Relaxed structures from a DFT study of O at the Σ7 (0001) twist grain boundary in hcp Ru

They can include metastable forms and reference structures, such as a clean host or a free molecule. Learned potentials proposed many of the starting structures, and made any amorphous part.

A periodic cell (1 O and 252 Ru atoms), relaxed in r2SCAN with the first 42 atoms held:
253
Lattice="12.3917 0 0 -6.1959 10.7316 0 0 0 25.8435" pbc="T T T"
Ru 8.261 0 1.094
Ru 2.065 3.577 1.094
Ru -4.131 7.154 1.094
Ru 5.596 0.525 1.155
Ru 2.943 1.006 1.155
Ru 0.365 1.547 1.186
Ru 10.049 2.046 1.155
Ru 7.354 2.487 1.186
Ru 4.674 3.119 1.186
Ru -0.6 4.102 1.155
Ru 9.139 4.584 1.155
Ru 6.561 5.124 1.186
Ru 3.853 5.623 1.155
Ru 1.158 6.065 1.186
Ru -1.523 6.697 1.186
Ru 5.596 7.679 1.155
Ru 2.943 8.161 1.155
Ru 0.365 8.702 1.186
Ru -2.343 9.2 1.155
Ru -5.039 9.642 1.186
Ru 4.674 10.274 1.186
Ru 4.131 0 24.749
Ru 6.796 0.525 24.688
Ru 9.449 1.006 24.688
Ru -0.365 1.547 24.658
Ru 2.343 2.046 24.688
Ru 5.038 2.487 24.658
Ru 7.718 3.119 24.658
Ru -2.065 3.577 24.749
Ru 0.6 4.102 24.688
Ru 3.253 4.584 24.688
Ru 5.831 5.124 24.658
Ru 8.539 5.623 24.688
Ru -1.158 6.065 24.658
Ru 1.522 6.697 24.658
Ru 4.131 7.154 24.749
Ru 6.796 7.679 24.688
Ru -2.943 8.161 24.688
Ru -0.365 8.702 24.658
Ru 2.343 9.2 24.688
Ru 5.038 9.642 24.658
Ru -4.674 10.274 24.658
Ru 4.13 0.003 3.293
Ru 1.484 0.497 3.252
Ru 11.22 1.042 3.253
Ru 8.563 1.529 3.252
Ru 5.881 2.046 3.251
Ru 3.235 2.554 3.251
Ru 0.589 3.077 3.252
Ru -2.067 3.58 3.294
Ru 7.68 4.074 3.251
Ru 5.023 4.618 3.251
Ru 2.366 5.107 3.254
Ru -0.317 5.623 3.252
Ru -2.962 6.132 3.253
Ru 6.785 6.655 3.252
Ru 4.129 7.156 3.295
Ru 1.485 7.652 3.253
Ru -1.172 8.197 3.253
Ru -3.829 8.685 3.252
Ru 5.88 9.2 3.257
Ru 3.235 9.707 3.252
Ru 0.591 10.232 3.253
Ru 8.26 0.004 5.362
Ru 5.605 0.513 5.374
Ru 2.955 1.027 5.372
Ru 0.3 1.542 5.395
Ru 10.027 2.053 5.373
Ru 7.372 2.553 5.385
Ru 4.716 3.076 5.383
Ru 2.063 3.583 5.358
Ru -0.594 4.093 5.378
Ru 9.147 4.605 5.374
Ru 6.498 5.113 5.383
Ru 3.831 5.627 5.375
Ru 1.174 6.132 5.384
Ru -1.481 6.656 5.385
Ru -4.134 7.158 5.361
Ru 5.603 7.665 5.375
Ru 2.952 8.179 5.38
Ru 0.301 8.692 5.387
Ru -2.36 9.205 5.376
Ru -5.021 9.707 5.388
Ru 4.715 10.23 5.387
Ru 4.135 0.01 7.549
Ru 1.483 0.522 7.51
Ru 11.203 1.04 7.517
Ru 8.55 1.541 7.531
Ru 5.893 2.05 7.521
Ru 3.244 2.567 7.524
Ru 0.585 3.085 7.525
Ru 10.317 3.59 7.548
Ru 7.67 4.09 7.521
Ru 5.015 4.611 7.512
Ru 2.357 5.117 7.533
Ru -0.31 5.634 7.524
Ru -2.957 6.144 7.537
Ru 6.782 6.648 7.53
Ru 1.475 7.667 7.527
Ru -1.181 8.194 7.526
Ru -3.834 8.691 7.522
Ru 5.889 9.203 7.521
Ru 3.239 9.714 7.527
Ru 0.59 10.229 7.537
Ru 4.124 7.158 7.553
Ru 8.271 0.004 9.612
Ru 2.982 1.056 9.636
Ru 0.315 1.607 9.624
Ru 10.002 2.079 9.645
Ru 4.711 3.091 9.65
Ru 2.061 3.587 9.609
Ru 8.25 7.17 9.613
Ru -4.986 9.705 9.605
Ru 4.685 10.243 9.637
Ru 5.606 0.51 9.663
Ru 7.359 2.544 9.66
Ru -0.603 4.099 9.658
Ru 9.146 4.619 9.659
Ru 6.508 5.108 9.651
Ru 3.818 5.622 9.657
Ru 1.162 6.124 9.656
Ru -1.493 6.678 9.663
Ru 5.604 7.654 9.654
Ru 2.954 8.186 9.659
Ru 0.307 8.696 9.666
Ru -2.379 9.219 9.655
O 6.117 10.371 11.176
Ru 5.826 2.046 11.735
Ru 7.705 4.037 11.737
Ru 5.039 4.648 11.724
Ru -0.372 5.625 11.732
Ru 6.833 6.579 11.742
Ru 1.501 7.613 11.73
Ru -1.178 8.271 11.736
Ru 4.129 0.008 11.82
Ru 1.625 0.527 11.772
Ru 11.151 1.205 11.801
Ru 8.531 1.531 11.756
Ru 3.253 2.585 11.754
Ru 0.586 3.106 11.755
Ru -2.071 3.604 11.813
Ru 2.312 5.091 11.77
Ru -2.961 6.177 11.766
Ru 4.018 7.085 11.787
Ru -3.839 8.669 11.775
Ru 3.202 9.712 11.773
Ru 0.61 10.218 11.761
Ru 5.692 8.808 12.149
Ru 2.072 3.563 14.019
Ru -4.123 7.143 14.024
Ru 2.07 10.723 14.025
Ru 10.869 0.44 14.138
Ru 1.186 1.06 14.139
Ru 3.855 1.526 14.078
Ru 6.563 2.021 14.107
Ru 9.144 2.552 14.081
Ru -0.604 3.02 14.065
Ru 4.682 4.038 14.114
Ru 7.355 4.657 14.115
Ru -2.336 5.095 14.072
Ru 0.362 5.592 14.113
Ru 2.931 6.12 14.096
Ru 5.587 6.604 14.065
Ru -1.521 7.597 14.107
Ru 1.167 8.229 14.115
Ru 3.817 8.656 14.096
Ru -3.255 9.724 14.093
Ru -0.595 10.196 14.072
Ru 6.621 9.163 14.249
Ru 6.792 0.493 16.183
Ru 9.437 1.013 16.188
Ru -0.31 1.522 16.192
Ru 2.377 2.046 16.193
Ru 5.03 2.53 16.177
Ru 7.686 3.072 16.178
Ru -2.058 3.565 16.218
Ru 0.593 4.064 16.18
Ru 3.239 4.593 16.187
Ru 5.887 5.103 16.19
Ru 8.572 5.616 16.186
Ru -1.169 6.104 16.178
Ru 1.484 6.647 16.184
Ru 4.133 7.143 16.225
Ru 6.795 7.621 16.22
Ru -2.953 8.17 16.187
Ru -0.312 8.679 16.176
Ru 2.363 9.197 16.201
Ru 5.018 9.683 16.218
Ru -4.679 10.252 16.239
Ru -2.053 10.723 16.227
Ru 10.915 0.501 18.331
Ru 1.179 1.029 18.335
Ru 3.84 1.525 18.309
Ru 6.5 2.037 18.317
Ru 9.152 2.548 18.307
Ru -0.589 3.061 18.31
Ru 2.067 3.572 18.293
Ru 4.721 4.074 18.318
Ru 7.377 4.595 18.321
Ru -2.358 5.099 18.306
Ru 0.302 5.612 18.318
Ru 2.952 6.124 18.31
Ru 5.601 6.632 18.322
Ru -4.12 7.142 18.3
Ru -1.474 7.651 18.321
Ru 1.177 8.173 18.319
Ru 3.831 8.672 18.318
Ru 6.503 9.19 18.331
Ru -3.229 9.699 18.322
Ru -0.585 10.215 18.31
Ru 2.067 10.728 18.298
Ru 6.789 0.505 20.468
Ru 9.44 1.019 20.469
Ru -0.301 1.53 20.461
Ru 2.367 2.044 20.469
Ru 5.022 2.546 20.456
Ru 7.678 3.067 20.456
Ru -2.064 3.572 20.484
Ru 0.593 4.082 20.467
Ru 3.244 4.595 20.468
Ru 5.896 5.104 20.458
Ru 8.56 5.617 20.467
Ru -1.175 6.121 20.456
Ru 1.48 6.644 20.457
Ru 4.132 7.149 20.485
Ru 6.79 7.657 20.469
Ru -2.949 8.171 20.47
Ru -0.299 8.683 20.457
Ru 2.361 9.195 20.47
Ru 5.02 9.698 20.461
Ru -4.712 10.223 20.461
Ru -2.061 10.728 20.487
Ru 2.066 3.575 22.549
Ru 10.906 0.492 22.593
Ru 1.171 1.037 22.593
Ru 3.828 1.525 22.592
Ru 6.511 2.041 22.591
Ru 9.155 2.549 22.591
Ru -0.592 3.074 22.59
Ru 4.71 4.069 22.592
Ru 7.367 4.613 22.592
Ru -2.368 5.101 22.59
Ru 0.315 5.618 22.591
Ru 2.959 6.125 22.592
Ru 5.605 6.65 22.591
Ru 8.262 7.15 22.55
Ru -1.485 7.645 22.592
Ru 1.17 8.19 22.592
Ru 3.827 8.677 22.591
Ru 6.511 9.195 22.591
Ru -3.236 9.703 22.593
Ru -0.59 10.228 22.591
Ru 2.065 10.729 22.55

A periodic cell (1 O and 252 Ru atoms), relaxed in r2SCAN with the first 42 atoms held:
253
Lattice="12.3917 0 0 -6.1959 10.7316 0 0 0 25.8435" pbc="T T T"
Ru 8.261 0 1.094
Ru 2.065 3.577 1.094
Ru -4.131 7.154 1.094
Ru 5.596 0.525 1.155
Ru 2.943 1.006 1.155
Ru 0.365 1.547 1.186
Ru 10.049 2.046 1.155
Ru 7.354 2.487 1.186
Ru 4.674 3.119 1.186
Ru -0.6 4.102 1.155
Ru 9.139 4.584 1.155
Ru 6.561 5.124 1.186
Ru 3.853 5.623 1.155
Ru 1.158 6.065 1.186
Ru -1.523 6.697 1.186
Ru 5.596 7.679 1.155
Ru 2.943 8.161 1.155
Ru 0.365 8.702 1.186
Ru -2.343 9.2 1.155
Ru -5.039 9.642 1.186
Ru 4.674 10.274 1.186
Ru 4.131 0 24.749
Ru 6.796 0.525 24.688
Ru 9.449 1.006 24.688
Ru -0.365 1.547 24.658
Ru 2.343 2.046 24.688
Ru 5.038 2.487 24.658
Ru 7.718 3.119 24.658
Ru -2.065 3.577 24.749
Ru 0.6 4.102 24.688
Ru 3.253 4.584 24.688
Ru 5.831 5.124 24.658
Ru 8.539 5.623 24.688
Ru -1.158 6.065 24.658
Ru 1.522 6.697 24.658
Ru 4.131 7.154 24.749
Ru 6.796 7.679 24.688
Ru -2.943 8.161 24.688
Ru -0.365 8.702 24.658
Ru 2.343 9.2 24.688
Ru 5.038 9.642 24.658
Ru -4.674 10.274 24.658
Ru 1.484 0.499 3.249
Ru 11.22 1.044 3.248
Ru 8.56 1.532 3.25
Ru 3.236 2.558 3.249
Ru 0.591 3.082 3.247
Ru 5.025 4.623 3.25
Ru 2.369 5.109 3.249
Ru -0.318 5.627 3.249
Ru 1.485 7.656 3.249
Ru 5.88 9.201 3.249
Ru 4.131 0.004 3.292
Ru 5.882 2.048 3.252
Ru -2.067 3.585 3.29
Ru 7.679 4.076 3.252
Ru -2.964 6.135 3.25
Ru 6.786 6.659 3.252
Ru 4.129 7.161 3.293
Ru -1.172 8.201 3.252
Ru -3.828 8.686 3.252
Ru 3.234 9.711 3.252
Ru 0.59 10.236 3.253
Ru 8.26 0.01 5.358
Ru 5.604 0.52 5.376
Ru 2.956 1.03 5.36
Ru 0.3 1.538 5.378
Ru 10.024 2.054 5.36
Ru 7.372 2.558 5.387
Ru 4.721 3.083 5.38
Ru 2.069 3.589 5.356
Ru -0.596 4.101 5.37
Ru 9.143 4.611 5.37
Ru 6.497 5.122 5.386
Ru 3.837 5.638 5.371
Ru 1.174 6.142 5.369
Ru -1.483 6.665 5.381
Ru -4.134 7.165 5.358
Ru 5.604 7.672 5.375
Ru 2.951 8.187 5.374
Ru 0.3 8.7 5.385
Ru -2.363 9.213 5.374
Ru -5.018 9.709 5.381
Ru 4.713 10.231 5.379
Ru 1.493 0.505 7.502
Ru 11.188 1.032 7.492
Ru 8.555 1.546 7.533
Ru 5.895 2.06 7.526
Ru 3.262 2.561 7.506
Ru 0.588 3.084 7.496
Ru 10.296 3.589 7.521
Ru 7.664 4.1 7.525
Ru 5.019 4.625 7.515
Ru 2.369 5.146 7.506
Ru -0.308 5.663 7.506
Ru -2.963 6.151 7.523
Ru 6.784 6.662 7.538
Ru 1.474 7.679 7.518
Ru -1.181 8.207 7.523
Ru -3.834 8.696 7.535
Ru 5.892 9.212 7.513
Ru 3.236 9.723 7.535
Ru 0.588 10.241 7.539
Ru 4.129 0.019 7.551
Ru 4.132 7.177 7.553
Ru 2.195 3.643 9.54
Ru 8.263 0.02 9.62
Ru 0.276 1.408 9.55
Ru -0.707 4.201 9.56
Ru -4.13 7.17 9.624
Ru 5.599 0.528 9.668
Ru 2.956 1.052 9.676
Ru 10.019 2.068 9.669
Ru 7.374 2.557 9.667
Ru 4.714 3.1 9.665
Ru 9.143 4.62 9.663
Ru 6.502 5.136 9.668
Ru 3.825 5.657 9.662
Ru 1.171 6.142 9.659
Ru -1.495 6.699 9.654
Ru 5.609 7.682 9.665
Ru 2.957 8.2 9.662
Ru 0.312 8.713 9.665
Ru -2.375 9.237 9.666
Ru -5.017 9.706 9.658
Ru 4.702 10.256 9.659
O 0.592 3.076 10.437
Ru 11.235 1.101 11.748
Ru 5.831 2.06 11.736
Ru 7.715 4.066 11.734
Ru 5.04 4.7 11.738
Ru -0.366 5.685 11.723
Ru 1.514 7.654 11.728
Ru -1.158 8.273 11.736
Ru 5.839 9.214 11.733
Ru 4.133 0.03 11.835
Ru 1.513 0.475 11.752
Ru 8.539 1.551 11.771
Ru 3.276 2.599 11.8
Ru 2.372 5.162 11.787
Ru -2.941 6.167 11.774
Ru 6.793 6.655 11.762
Ru 4.142 7.175 11.826
Ru -3.865 8.725 11.768
Ru 3.273 9.77 11.771
Ru 0.594 10.232 11.763
Ru 10.304 3.603 11.852
Ru 0.625 3.276 12.327
Ru -4.125 7.146 14.018
Ru 2.061 10.704 14.025
Ru 10.869 0.437 14.12
Ru 1.157 1.073 14.14
Ru 3.857 1.506 14.103
Ru 6.547 2.006 14.122
Ru 9.117 2.556 14.089
Ru 4.705 4.02 14.122
Ru 7.368 4.646 14.123
Ru -2.338 5.088 14.095
Ru 0.362 5.549 14.115
Ru 2.963 6.131 14.105
Ru 5.597 6.608 14.081
Ru -1.509 7.572 14.111
Ru 1.158 8.192 14.115
Ru 3.848 8.661 14.08
Ru 6.561 9.17 14.118
Ru -3.248 9.705 14.096
Ru -0.59 10.169 14.078
Ru -0.744 2.944 14.212
Ru 2.221 3.527 14.157
Ru 6.787 0.477 16.187
Ru 9.429 1.002 16.193
Ru -0.315 1.489 16.233
Ru 2.381 2.018 16.22
Ru 5.03 2.516 16.2
Ru 7.675 3.062 16.192
Ru 0.598 4.045 16.215
Ru 3.264 4.6 16.224
Ru 5.896 5.097 16.196
Ru 8.57 5.614 16.194
Ru -1.16 6.085 16.187
Ru 1.487 6.628 16.18
Ru 4.138 7.137 16.236
Ru 6.789 7.639 16.187
Ru -2.951 8.156 16.179
Ru -0.309 8.661 16.185
Ru 2.368 9.18 16.183
Ru 5.025 9.668 16.186
Ru -4.705 10.209 16.199
Ru -2.057 10.705 16.232
Ru 10.302 3.569 16.276
Ru 10.905 0.482 18.334
Ru 1.182 1.004 18.346
Ru 3.842 1.51 18.323
Ru 6.499 2.025 18.328
Ru 9.14 2.531 18.324
Ru -0.593 3.048 18.331
Ru 2.073 3.559 18.312
Ru 4.728 4.065 18.331
Ru 7.377 4.59 18.329
Ru -2.36 5.104 18.333
Ru 0.305 5.604 18.326
Ru 2.954 6.123 18.329
Ru 5.608 6.632 18.316
Ru 8.263 7.142 18.295
Ru -1.474 7.641 18.321
Ru 1.179 8.163 18.318
Ru 3.834 8.669 18.313
Ru 6.498 9.181 18.326
Ru -3.239 9.688 18.315
Ru -0.588 10.203 18.312
Ru 2.064 10.711 18.296
Ru 6.788 0.498 20.472
Ru 9.438 1.011 20.476
Ru -0.303 1.52 20.467
Ru 2.365 2.036 20.475
Ru 5.021 2.539 20.468
Ru 7.674 3.062 20.463
Ru 10.325 3.566 20.49
Ru 0.594 4.076 20.477
Ru 3.248 4.591 20.474
Ru 5.898 5.102 20.463
Ru 8.557 5.615 20.472
Ru -1.174 6.118 20.462
Ru 1.479 6.64 20.46
Ru 4.134 7.146 20.489
Ru 6.789 7.654 20.471
Ru -2.95 8.166 20.47
Ru -0.299 8.676 20.459
Ru 2.362 9.189 20.47
Ru 5.02 9.692 20.462
Ru -4.714 10.212 20.464
Ru -2.063 10.719 20.488
Ru 10.905 0.488 22.595
Ru 1.171 1.033 22.594
Ru 3.828 1.52 22.593
Ru 6.511 2.037 22.594
Ru 9.155 2.545 22.595
Ru -0.592 3.071 22.592
Ru 2.066 3.571 22.553
Ru 4.711 4.066 22.594
Ru 7.367 4.611 22.596
Ru -2.369 5.099 22.593
Ru 0.315 5.616 22.592
Ru 2.959 6.124 22.594
Ru 5.605 6.648 22.593
Ru 8.262 7.149 22.552
Ru -1.485 7.644 22.593
Ru 1.171 8.188 22.593
Ru 3.827 8.675 22.593
Ru 6.51 9.192 22.595
Ru -3.236 9.699 22.594
Ru -0.591 10.224 22.592
Ru 2.064 10.724 22.552

A periodic cell (1 O and 251 Ru atoms), relaxed in r2SCAN with the first 42 atoms held:
252
Lattice="12.3917 0 0 -6.1959 10.7316 0 0 0 25.8435" pbc="T T T"
Ru 8.261 0 1.094
Ru 2.065 3.577 1.094
Ru -4.131 7.154 1.094
Ru 5.596 0.525 1.155
Ru 2.943 1.006 1.155
Ru 0.365 1.547 1.186
Ru 10.049 2.046 1.155
Ru 7.354 2.487 1.186
Ru 4.674 3.119 1.186
Ru -0.6 4.102 1.155
Ru 9.139 4.584 1.155
Ru 6.561 5.124 1.186
Ru 3.853 5.623 1.155
Ru 1.158 6.065 1.186
Ru -1.523 6.697 1.186
Ru 5.596 7.679 1.155
Ru 2.943 8.161 1.155
Ru 0.365 8.702 1.186
Ru -2.343 9.2 1.155
Ru -5.039 9.642 1.186
Ru 4.674 10.274 1.186
Ru 4.131 0 24.749
Ru 6.796 0.525 24.688
Ru 9.449 1.006 24.688
Ru -0.365 1.547 24.658
Ru 2.343 2.046 24.688
Ru 5.038 2.487 24.658
Ru 7.718 3.119 24.658
Ru -2.065 3.577 24.749
Ru 0.6 4.102 24.688
Ru 3.253 4.584 24.688
Ru 5.831 5.124 24.658
Ru 8.539 5.623 24.688
Ru -1.158 6.065 24.658
Ru 1.522 6.697 24.658
Ru 4.131 7.154 24.749
Ru 6.796 7.679 24.688
Ru -2.943 8.161 24.688
Ru -0.365 8.702 24.658
Ru 2.343 9.2 24.688
Ru 5.038 9.642 24.658
Ru -4.674 10.274 24.658
Ru 4.128 0.002 3.301
Ru 1.486 0.495 3.251
Ru 11.222 1.04 3.257
Ru 8.563 1.527 3.257
Ru 5.88 2.046 3.257
Ru 3.237 2.549 3.252
Ru 0.588 3.077 3.252
Ru -2.064 3.579 3.301
Ru 7.681 4.072 3.256
Ru 5.025 4.618 3.251
Ru 2.37 5.108 3.252
Ru -0.316 5.622 3.251
Ru -2.959 6.129 3.258
Ru 6.787 6.653 3.258
Ru 4.13 7.153 3.301
Ru 1.484 7.648 3.257
Ru -1.171 8.195 3.257
Ru -3.829 8.683 3.258
Ru 5.881 9.198 3.256
Ru 3.236 9.707 3.256
Ru 0.592 10.231 3.257
Ru 8.262 0.001 5.367
Ru 5.607 0.509 5.377
Ru 2.954 1.024 5.39
Ru 0.303 1.537 5.399
Ru 10.029 2.046 5.376
Ru 7.373 2.551 5.393
Ru 4.715 3.072 5.399
Ru 2.066 3.578 5.351
Ru -0.59 4.086 5.39
Ru 9.151 4.6 5.382
Ru 6.499 5.111 5.392
Ru 3.834 5.624 5.39
Ru 1.18 6.125 5.399
Ru -1.479 6.65 5.392
Ru -4.13 7.155 5.364
Ru 5.605 7.663 5.382
Ru 2.953 8.18 5.376
Ru 0.302 8.688 5.393
Ru -2.362 9.203 5.382
Ru -5.018 9.703 5.392
Ru 4.719 10.227 5.393
Ru 11.214 1.036 7.532
Ru 8.559 1.534 7.544
Ru 5.888 2.042 7.532
Ru 3.281 2.525 7.538
Ru 0.545 3.052 7.539
Ru 7.672 4.085 7.531
Ru 2.37 5.157 7.539
Ru -2.954 6.133 7.541
Ru 6.787 6.648 7.541
Ru 1.486 7.658 7.532
Ru -1.177 8.181 7.531
Ru -3.833 8.686 7.542
Ru 5.897 9.201 7.531
Ru 3.243 9.709 7.544
Ru 0.589 10.225 7.544
Ru 4.132 0.008 7.559
Ru 1.473 0.495 7.554
Ru -2.06 3.574 7.559
Ru 5.031 4.609 7.554
Ru -0.31 5.633 7.554
Ru 4.123 7.154 7.559
O 2.065 3.578 8.675
Ru 8.262 0.001 9.621
Ru -4.13 7.155 9.627
Ru 5.608 0.5 9.672
Ru 2.96 1.001 9.688
Ru 0.298 1.516 9.689
Ru 10.02 2.051 9.672
Ru 7.348 2.542 9.669
Ru 4.736 3.079 9.689
Ru -0.614 4.094 9.688
Ru 9.177 4.6 9.668
Ru 6.524 5.117 9.673
Ru 3.852 5.643 9.687
Ru 1.164 6.141 9.689
Ru -1.495 6.67 9.673
Ru 5.591 7.643 9.669
Ru 2.963 8.187 9.672
Ru 0.323 8.671 9.669
Ru -2.373 9.226 9.668
Ru -5.026 9.681 9.673
Ru 4.723 10.255 9.669
Ru 1.522 0.455 11.741
Ru 3.205 2.595 11.749
Ru 0.644 3.084 11.748
Ru 7.725 4.038 11.738
Ru 5.043 4.67 11.741
Ru 2.349 5.056 11.748
Ru -0.367 5.613 11.742
Ru -1.161 8.251 11.739
Ru 5.83 9.181 11.739
Ru 11.229 1.098 11.753
Ru 8.521 1.531 11.765
Ru 5.829 2.025 11.752
Ru 10.313 3.575 11.837
Ru -2.942 6.155 11.775
Ru 6.8 6.629 11.774
Ru 4.135 7.17 11.838
Ru 1.532 7.616 11.751
Ru -3.858 8.684 11.775
Ru 3.261 9.744 11.765
Ru 0.611 10.195 11.765
Ru -2.055 10.723 11.836
Ru 3.849 1.549 14.033
Ru -0.583 3.042 14.033
Ru 2.065 3.576 14.032
Ru 2.928 6.134 14.033
Ru 8.26 7.153 14.017
Ru 2.064 10.73 14.018
Ru 10.868 0.45 14.114
Ru 1.161 1.079 14.111
Ru 6.565 2.029 14.115
Ru 9.135 2.567 14.077
Ru 4.677 4.041 14.11
Ru 7.352 4.662 14.108
Ru -2.347 5.106 14.083
Ru 0.355 5.604 14.111
Ru 5.597 6.629 14.083
Ru -1.523 7.61 14.107
Ru 1.151 8.245 14.114
Ru 3.853 8.688 14.077
Ru 6.559 9.182 14.108
Ru -3.251 9.721 14.083
Ru -0.597 10.201 14.077
Ru 4.133 0.003 16.213
Ru 6.786 0.499 16.179
Ru 9.432 1.026 16.178
Ru -0.315 1.534 16.173
Ru 2.373 2.049 16.173
Ru 5.023 2.536 16.172
Ru 7.682 3.081 16.179
Ru -2.063 3.571 16.213
Ru 0.589 4.072 16.173
Ru 3.233 4.606 16.173
Ru 5.88 5.111 16.176
Ru 8.565 5.626 16.181
Ru -1.172 6.112 16.175
Ru 1.487 6.657 16.172
Ru 4.126 7.153 16.213
Ru 6.787 7.653 16.181
Ru -2.96 8.179 16.181
Ru -0.316 8.687 16.18
Ru 2.369 9.203 16.178
Ru 5.025 9.69 16.179
Ru -4.708 10.236 16.175
Ru 10.914 0.504 18.314
Ru 1.177 1.027 18.312
Ru 3.833 1.53 18.298
Ru 6.495 2.043 18.314
Ru 9.15 2.553 18.302
Ru -0.592 3.066 18.299
Ru 2.065 3.576 18.284
Ru 4.715 4.081 18.313
Ru 7.372 4.604 18.313
Ru -2.362 5.105 18.303
Ru 0.301 5.618 18.312
Ru 2.952 6.13 18.298
Ru 5.602 6.644 18.303
Ru 8.261 7.153 18.288
Ru -1.481 7.658 18.314
Ru 1.176 8.179 18.313
Ru 3.833 8.682 18.302
Ru 6.497 9.196 18.314
Ru -3.243 9.709 18.302
Ru -0.594 10.222 18.303
Ru 2.065 10.73 18.284
Ru 5.894 5.11 20.45
Ru -4.717 10.226 20.45
Ru 4.13 0 20.479
Ru 6.787 0.508 20.46
Ru 9.439 1.022 20.461
Ru -0.301 1.532 20.451
Ru 2.363 2.045 20.462
Ru 5.018 2.549 20.451
Ru 7.675 3.071 20.451
Ru -2.065 3.576 20.479
Ru 0.591 4.085 20.462
Ru 3.242 4.6 20.462
Ru 8.558 5.622 20.462
Ru -1.177 6.125 20.45
Ru 1.478 6.647 20.451
Ru 4.13 7.153 20.479
Ru 6.787 7.663 20.462
Ru -2.953 8.177 20.463
Ru -0.302 8.687 20.451
Ru 2.362 9.199 20.461
Ru 5.019 9.703 20.451
Ru 8.26 -0.001 22.544
Ru 2.065 3.576 22.546
Ru 8.26 7.153 22.545
Ru 10.905 0.494 22.588
Ru 1.17 1.038 22.589
Ru 3.826 1.526 22.586
Ru 6.51 2.043 22.588
Ru 9.155 2.55 22.587
Ru -0.592 3.075 22.586
Ru 4.709 4.071 22.589
Ru 7.366 4.615 22.589
Ru -2.369 5.103 22.587
Ru 0.314 5.619 22.589
Ru 2.959 6.127 22.587
Ru 5.604 6.652 22.587
Ru -1.486 7.648 22.588
Ru 1.17 8.193 22.588
Ru 3.827 8.68 22.587
Ru 6.51 9.197 22.588
Ru -3.237 9.705 22.588
Ru -0.592 10.23 22.587
